Relaxed structures: P-3m1 Mg3Sb2(01-11) on I-42d CuInSe2(110)

4 cells of Mg3Sb2(01-11) on 3 of CuInSe2(110), with [1-213] along [1-10]; the film is strained by −0.1% and −4.7% in the plane and +1.9% along its normal. The learned potential PET-MAD placed the film on the substrate, for up to three pairs of terminations. DFT then relaxed up to 6 Å on each side of the interface, with the rest of the substrate held and the rest of the film rigid, and the same atoms of each slab alone.

The interface (33 Cu, 33 In, 84 Mg, 56 Sb and 66 Se atoms), relaxed in r2SCAN+rVV10:
272
Lattice="4.7131 6.689 0 -16.5965 6.689 0 0 0 60.48" pbc="T T F"
Se -14.044 7.616 6.782
Se -6.941 7.616 6.782
Se 0.162 7.616 6.782
Se -9.491 4.078 6.949
Se -2.388 4.078 6.949
Se -11.881 10.767 6.949
Cu -4.436 3.074 7.67
In -16.115 6.515 7.653
In -9.012 6.515 7.653
In -1.908 6.515 7.653
Cu -13.929 9.763 7.67
Cu -6.826 9.763 7.67
Cu -13.288 6.815 8.891
Cu -6.184 6.815 8.891
Cu 0.919 6.815 8.891
Se -5.91 4.343 8.994
Se 1.193 4.343 8.994
Se -8.3 11.032 8.994
In -1.187 3.265 9.095
In -10.681 9.954 9.095
In -3.577 9.954 9.095
Se -1.371 0.689 9.226
Se -10.864 7.378 9.226
Se -3.761 7.378 9.226
Se -14.312 7.451 10.994
Se -7.209 7.451 10.994
Se -0.105 7.451 10.994
In -4.744 3.377 11.118
In 2.359 3.377 11.118
Cu -9.502 6.684 11.101
Cu -2.399 6.684 11.101
Cu 4.705 6.684 11.101
In -7.134 10.066 11.118
Se -9.405 4.273 11.252
Se -2.302 4.273 11.252
Se -11.795 10.962 11.252
Se -1.115 0.937 13.042
Se -10.609 7.626 13.042
Se -3.506 7.626 13.042
Cu -8.298 3.344 13.166
Cu -1.195 3.345 13.166
In -13.045 6.689 13.166
In -5.942 6.689 13.166
In 1.161 6.689 13.166
Cu -10.688 10.034 13.166
Se -6.005 4.08 13.29
Se 1.099 4.08 13.29
Se -8.395 10.769 13.29
Se -9.556 4.08 15.088
Se -2.453 4.08 15.088
Se -11.946 10.769 15.088
In 0 0 15.212
Cu -4.747 3.345 15.212
Cu 2.357 3.344 15.212
In -9.493 6.689 15.212
In -2.39 6.689 15.212
Cu -7.137 10.034 15.212
Se -14.16 7.626 15.335
Se -7.057 7.626 15.335
Se 0.046 7.626 15.335
Se -5.862 4.282 17.134
Se 1.241 4.282 17.134
Se -8.252 10.971 17.134
In -8.298 3.344 17.257
In -1.195 3.345 17.257
Cu -13.045 6.689 17.257
Cu -5.942 6.689 17.257
Cu 1.161 6.689 17.257
In -10.688 10.034 17.257
Se -1.258 0.735 17.381
Se -10.751 7.424 17.381
Se -3.648 7.424 17.381
Se -14.303 7.424 19.179
Se -7.2 7.424 19.179
Se -0.096 7.424 19.179
Cu 0 0 19.303
In -4.747 3.345 19.303
In 2.357 3.344 19.303
Cu -9.493 6.689 19.303
Cu -2.39 6.689 19.303
In -7.137 10.034 19.303
Se -9.414 4.282 19.427
Se -2.311 4.282 19.427
Se -11.804 10.971 19.427
Se -1.115 0.937 21.225
Se -10.609 7.626 21.225
Se -3.506 7.626 21.225
Cu -8.298 3.344 21.349
Cu -1.195 3.345 21.349
In -13.045 6.689 21.349
In -5.942 6.689 21.349
In 1.161 6.689 21.349
Cu -10.688 10.034 21.349
Se -6.005 4.08 21.472
Se 1.099 4.08 21.472
Se -8.395 10.769 21.472
Se -9.573 4.1 23.21
Se -2.427 4.046 23.25
Se -11.906 10.78 23.338
In -0.031 0.016 23.414
Cu -4.722 3.375 23.38
In -2.386 6.638 23.369
In -9.492 6.703 23.383
Cu -14.192 10.038 23.369
Cu -7.131 9.989 23.368
Se -14.18 7.636 23.515
Se 0.011 7.67 23.492
Se -7.047 7.6 23.564
In -7.928 3.314 25.082
Se 1.243 4.404 25.185
Se -8.262 10.967 25.268
In -1.121 3.381 25.423
Se -5.597 4.29 25.434
Cu -13.175 6.647 25.496
Cu 1.017 6.769 25.49
Se -10.872 7.476 25.499
Se -3.686 7.476 25.463
Se -1.35 0.765 25.564
Cu -6.074 6.643 25.586
In -10.708 10.082 25.581
Cu -9.037 6.581 26.589
Cu -16.265 6.577 26.975
Se -9.165 4.25 27.148
Se -14.375 7.978 27.085
In -6.928 9.938 27.247
Se -2.498 4.612 27.333
Cu -2.242 7.065 27.366
Se 0.106 7.539 27.57
In 2.09 4.179 27.714
Se -7.152 7.369 27.682
Se -11.639 11.057 27.866
In -5.068 3.512 28.043
Mg -8.927 5.893 29.228
Sb -3.765 7.882 29.329
Sb -1.349 3.85 29.527
Sb -11.676 4.743 29.528
Sb -14.199 7.821 29.642
Mg 0.89 6.32 29.691
Mg -12.276 9.977 30.273
Mg -6.533 2.964 30.546
Mg 1.164 3.4 30.557
Mg -4.972 9.92 30.734
Mg -2.105 6.311 30.824
Mg -5.411 6.657 31.224
Mg -12.188 6.773 31.164
Mg -16.142 6.738 31.339
Mg -8.382 10.149 31.491
Mg -2.942 3.171 31.621
Sb -7.803 5.241 31.838
Sb 2.842 5.29 31.786
Sb -0.088 7.971 32.092
Sb -10.623 8.715 32.335
Sb -0.363 2.361 32.856
Sb -6.31 8.917 33.019
Sb -14.031 5.686 33.063
Sb -3.546 5.455 33.153
Mg -8.553 7.35 34.038
Mg -9.001 3.978 34.125
Mg 1.706 4.012 34.122
Mg 2.107 7.352 34.084
Mg -1.494 7.154 34.3
Mg -12.031 7.302 34.317
Mg -1.612 4.05 34.65
Mg -15.379 7.545 34.635
Mg -11.206 10.627 34.558
Mg -7.598 10.791 34.646
Mg -5.344 3.924 34.699
Mg -4.689 7.468 34.661
Sb -10.405 5.704 35.955
Sb 0.25 5.704 35.955
Sb -13.376 9.048 35.955
Sb -2.721 9.048 35.955
Sb -3.299 2.767 36.41
Sb -6.27 6.111 36.41
Sb -9.24 9.456 36.41
Sb -12.211 12.8 36.41
Mg -1.369 4.385 37.816
Mg -14.994 7.73 37.816
Mg -4.339 7.73 37.816
Mg -7.31 11.074 37.816
Mg -8.312 4.493 37.948
Mg 2.343 4.493 37.948
Mg -11.283 7.838 37.948
Mg -0.628 7.838 37.948
Mg -1.627 1.257 38.079
Mg -4.598 4.601 38.079
Mg -7.569 7.946 38.079
Mg -10.54 11.29 38.079
Sb 0.303 2.873 39.484
Sb -13.323 6.217 39.484
Sb -2.668 6.217 39.484
Sb -5.639 9.562 39.484
Sb -6.216 3.28 39.939
Sb -9.187 6.624 39.939
Sb 1.468 6.624 39.939
Sb -12.158 9.969 39.939
Mg -1.315 1.554 41.345
Mg -4.286 4.898 41.345
Mg -7.257 8.243 41.345
Mg -10.228 11.587 41.345
Mg -11.229 5.007 41.476
Mg -0.574 5.007 41.476
Mg -14.2 8.351 41.476
Mg -3.545 8.351 41.476
Mg -7.516 5.114 41.608
Mg 3.139 5.114 41.608
Mg -10.486 8.459 41.608
Mg 0.169 8.459 41.608
Sb -2.615 3.386 43.012
Sb -16.24 6.73 43.012
Sb -5.585 6.73 43.012
Sb -8.556 10.075 43.012
Sb -9.134 3.793 43.468
Sb 1.521 3.793 43.468
Sb -12.104 7.137 43.468
Sb -1.45 7.137 43.468
Mg -4.233 2.067 44.873
Mg -7.204 5.412 44.873
Mg 3.451 5.412 44.873
Mg -10.174 8.756 44.873
Mg -0.521 2.175 45.005
Mg -3.492 5.52 45.005
Mg -6.463 8.864 45.005
Mg -9.434 12.209 45.005
Mg -10.433 5.628 45.137
Mg 0.222 5.628 45.137
Mg -13.404 8.972 45.137
Mg -2.749 8.972 45.137
Sb -5.532 3.899 46.541
Sb -8.503 7.244 46.541
Sb 2.152 7.244 46.541
Sb -11.474 10.588 46.541
Sb -1.396 4.306 46.996
Sb -15.022 7.651 46.996
Sb -4.367 7.651 46.996
Sb -7.338 10.995 46.996
Mg -10.143 5.915 48.293
Mg 0.512 5.915 48.293
Mg -13.114 9.26 48.293
Mg -2.459 9.26 48.293
Mg -3.409 2.721 48.527
Mg -6.38 6.065 48.527
Mg 4.275 6.065 48.527
Mg -9.351 9.41 48.527
Mg 0.23 2.758 48.742
Mg -13.396 6.102 48.742
Mg -2.741 6.102 48.742
Mg -5.712 9.447 48.742
Sb -8.391 4.47 49.876
Sb 2.264 4.47 49.876
Sb -11.362 7.814 49.876
Sb -0.707 7.814 49.876
Sb -1.202 1.485 50.823
Sb -4.173 4.83 50.823
Sb -7.144 8.174 50.823
Sb -10.115 11.519 50.823
Mg -6.451 3.205 51.647
Mg -9.422 6.549 51.647
Mg 1.233 6.549 51.647
Mg -12.393 9.894 51.647
Mg 1.019 3.425 52.215
Mg -1.987 3.771 52.204
Mg -12.607 6.77 52.215
Mg -1.952 6.77 52.215
Mg -15.612 7.116 52.204
Mg -4.957 7.116 52.204
Mg -4.923 10.115 52.215
Mg -7.928 10.46 52.204
Sb -10.86 5.326 53.752
Sb -0.206 5.326 53.752
Sb -13.831 8.67 53.752
Sb -3.176 8.67 53.752

The strained slab of P-3m1 Mg3Sb2(01-11) alone (84 Mg and 56 Sb atoms), relaxed in r2SCAN+rVV10:
140
Lattice="4.7131 6.689 0 -16.5965 6.689 0 0 0 38.4" pbc="T T F"
Sb -11.656 4.743 6.9
Sb -1 4.742 6.901
Sb -14.616 8.092 6.906
Sb -3.97 8.084 6.901
Mg 0.754 3.307 8.394
Mg -12.874 6.644 8.398
Mg -2.22 6.645 8.395
Mg -5.193 9.988 8.39
Mg -6.914 2.942 8.464
Mg -9.882 6.286 8.462
Mg 0.772 6.291 8.461
Mg -12.849 9.632 8.48
Mg -2.411 3.527 9.032
Mg -16.035 6.875 9.033
Mg -5.381 6.87 9.034
Mg -8.351 10.216 9.035
Sb -4.705 1.909 9.831
Sb -7.675 5.253 9.829
Sb 2.98 5.259 9.83
Sb -10.639 8.592 9.842
Sb -0.443 2.273 10.789
Sb -3.416 5.615 10.791
Sb -6.384 8.96 10.79
Sb -9.36 12.302 10.792
Mg -9.053 3.963 11.926
Mg 1.602 3.966 11.924
Mg -12.03 7.304 11.929
Mg -1.371 7.308 11.925
Mg -8.359 7.316 12.132
Mg -5.371 3.969 12.159
Mg 2.313 7.313 12.154
Mg -11.306 10.653 12.168
Mg -1.679 4.149 12.38
Mg -15.307 7.495 12.379
Mg -4.651 7.493 12.38
Mg -7.62 10.837 12.38
Sb -10.414 5.746 13.683
Sb 0.241 5.746 13.683
Sb -13.385 9.091 13.683
Sb -2.73 9.091 13.683
Sb -3.307 2.809 14.138
Sb -6.278 6.153 14.138
Sb -9.249 9.498 14.138
Sb -12.22 12.842 14.138
Mg -1.377 4.427 15.544
Mg -15.003 7.772 15.544
Mg -4.348 7.772 15.544
Mg -7.319 11.116 15.544
Mg -8.32 4.536 15.676
Mg 2.335 4.536 15.676
Mg -11.291 7.88 15.676
Mg -0.636 7.88 15.676
Mg -1.636 1.299 15.807
Mg -4.606 4.643 15.807
Mg -7.577 7.988 15.807
Mg -10.548 11.332 15.807
Sb 0.295 2.915 17.212
Sb -13.331 6.259 17.212
Sb -2.676 6.259 17.212
Sb -5.647 9.604 17.212
Sb -6.225 3.322 17.667
Sb -9.196 6.666 17.667
Sb 1.459 6.666 17.667
Sb -12.166 10.011 17.667
Mg -1.324 1.596 19.073
Mg -4.295 4.941 19.073
Mg -7.265 8.285 19.073
Mg -10.236 11.63 19.073
Mg -11.238 5.049 19.204
Mg -0.583 5.049 19.204
Mg -14.209 8.393 19.204
Mg -3.554 8.393 19.204
Mg -7.524 5.157 19.336
Mg 3.131 5.157 19.336
Mg -10.495 8.501 19.336
Mg 0.16 8.501 19.336
Sb -2.623 3.428 20.74
Sb -16.249 6.772 20.74
Sb -5.594 6.772 20.74
Sb -8.565 10.117 20.74
Sb -9.142 3.835 21.196
Sb 1.513 3.835 21.196
Sb -12.113 7.18 21.196
Sb -1.458 7.18 21.196
Mg -4.241 2.109 22.601
Mg -7.212 5.454 22.601
Mg 3.443 5.454 22.601
Mg -10.183 8.798 22.601
Mg -0.53 2.217 22.733
Mg -3.501 5.562 22.733
Mg -6.471 8.906 22.733
Mg -9.442 12.251 22.733
Mg -10.441 5.67 22.865
Mg 0.213 5.67 22.865
Mg -13.412 9.014 22.865
Mg -2.757 9.014 22.865
Sb -5.54 3.941 24.269
Sb -8.511 7.286 24.269
Sb 2.144 7.286 24.269
Sb -11.482 10.63 24.269
Sb -1.405 4.348 24.724
Sb -15.03 7.693 24.724
Sb -4.376 7.693 24.724
Sb -7.347 11.037 24.724
Mg -10.152 5.958 26.021
Mg 0.503 5.958 26.021
Mg -13.122 9.302 26.021
Mg -2.468 9.302 26.021
Mg -3.418 2.763 26.255
Mg -6.388 6.107 26.255
Mg 4.266 6.107 26.255
Mg -9.359 9.452 26.255
Mg 0.222 2.8 26.47
Mg -13.404 6.144 26.47
Mg -2.749 6.144 26.47
Mg -5.72 9.489 26.47
Sb -8.4 4.512 27.604
Sb 2.255 4.512 27.604
Sb -11.37 7.856 27.604
Sb -0.716 7.856 27.604
Sb -1.211 1.527 28.552
Sb -4.182 4.872 28.552
Sb -7.152 8.216 28.552
Sb -10.123 11.561 28.552
Mg -6.46 3.247 29.375
Mg -9.431 6.591 29.375
Mg 1.224 6.591 29.375
Mg -12.402 9.936 29.375
Mg 1.011 3.468 29.943
Mg -1.995 3.813 29.932
Mg -12.615 6.812 29.943
Mg -1.96 6.812 29.943
Mg -15.621 7.158 29.932
Mg -4.966 7.158 29.932
Mg -4.931 10.157 29.943
Mg -7.937 10.502 29.932
Sb -10.869 5.368 31.48
Sb -0.214 5.368 31.48
Sb -13.84 8.713 31.48
Sb -3.185 8.713 31.48
